Relaxed structures: CdGaSbS

Biaxial strain was applied to CdGaSbS in the (11-20) plane. Positive strain is tensile. Indices refer to the conventional cell of the ordered crystal (R3m). The atoms and the rest of the lattice relaxed, so that the only stress is the imposed one.

CdGaSbS (R3m), -1.5% biaxial strain in the (11-20) plane, relaxed in r2SCAN (VASP):
{"group": "Cm", "cell": {"a": 7.27, "b": 4.308, "c": 7.233, "beta": 109.57}, "sites": [["Cd", "2a", 0.498, 0.5, 0.0011], ["Ga", "2a", 0.4886, 0, 0.468], ["S", "2a", 0.3769, 0, 0.1274], ["Sb", "2a", 0.3673, 0.5, 0.5958]]}

CdGaSbS (R3m), -1.5% biaxial strain in the (11-20) plane, relaxed in PBEsol (VASP):
{"group": "Cm", "cell": {"a": 7.227, "b": 4.284, "c": 7.181, "beta": 109.6}, "sites": [["Cd", "2a", 0.4981, 0.5, 0.0024], ["Ga", "2a", 0.4887, 0, 0.4677], ["S", "2a", 0.376, 0, 0.1254], ["Sb", "2a", 0.3681, 0.5, 0.5969]]}

CdGaSbS (R3m), +1.5% biaxial strain in the (11-20) plane, relaxed in r2SCAN (VASP):
{"group": "Cm", "cell": {"a": 7.491, "b": 4.219, "c": 7.453, "beta": 109.57}, "sites": [["Cd", "2a", 0.0015, 0, 0.998], ["Ga", "2a", 0.4891, 0, 0.4664], ["S", "2a", 0.3765, 0, 0.1314], ["Sb", "2a", 0.3637, 0.5, 0.5966]]}

CdGaSbS (R3m), +1.5% biaxial strain in the (11-20) plane, relaxed in PBEsol (VASP):
{"group": "Cm", "cell": {"a": 7.447, "b": 4.192, "c": 7.399, "beta": 109.6}, "sites": [["Cd", "2a", 0.0015, 0, 0.9991], ["Ga", "2a", 0.4895, 0, 0.4659], ["S", "2a", 0.3755, 0, 0.1293], ["Sb", "2a", 0.3643, 0.5, 0.598]]}

CdGaSbS (R3m), +3% biaxial strain in the (11-20) plane, relaxed in r2SCAN (VASP):
{"group": "Cm", "cell": {"a": 7.602, "b": 4.183, "c": 7.563, "beta": 109.57}, "sites": [["Cd", "2a", 0.0019, 0, 0.9969], ["Ga", "2a", 0.49, 0, 0.4655], ["S", "2a", 0.3761, 0, 0.1331], ["Sb", "2a", 0.3629, 0.5, 0.5968]]}

CdGaSbS (R3m), +3% biaxial strain in the (11-20) plane, relaxed in PBEsol (VASP):
{"group": "Cm", "cell": {"a": 7.557, "b": 4.155, "c": 7.509, "beta": 109.6}, "sites": [["Cd", "2a", 0.0022, 0, 0.998], ["Ga", "2a", 0.4902, 0, 0.4651], ["S", "2a", 0.3752, 0, 0.131], ["Sb", "2a", 0.3633, 0.5, 0.5983]]}

CdGaSbS (R3m), +3% biaxial strain in the (11-20) plane, other dimensions held, relaxed in r2SCAN (VASP):
{"group": "Cm", "cell": {"a": 7.602, "b": 4.261, "c": 7.563, "beta": 109.57}, "sites": [["Cd", "2a", 0.0008, 0, 0.9977], ["Ga", "2a", 0.4896, 0, 0.466], ["S", "2a", 0.3767, 0, 0.1327], ["Sb", "2a", 0.3638, 0.5, 0.596]]}

CdGaSbS (R3m), +3% biaxial strain in the (11-20) plane, other dimensions held, relaxed in PBEsol (VASP):
{"group": "Cm", "cell": {"a": 7.557, "b": 4.236, "c": 7.509, "beta": 109.6}, "sites": [["Cd", "2a", 0.0011, 0, 0.9987], ["Ga", "2a", 0.4897, 0, 0.4657], ["S", "2a", 0.3759, 0, 0.1306], ["Sb", "2a", 0.3642, 0.5, 0.5974]]}
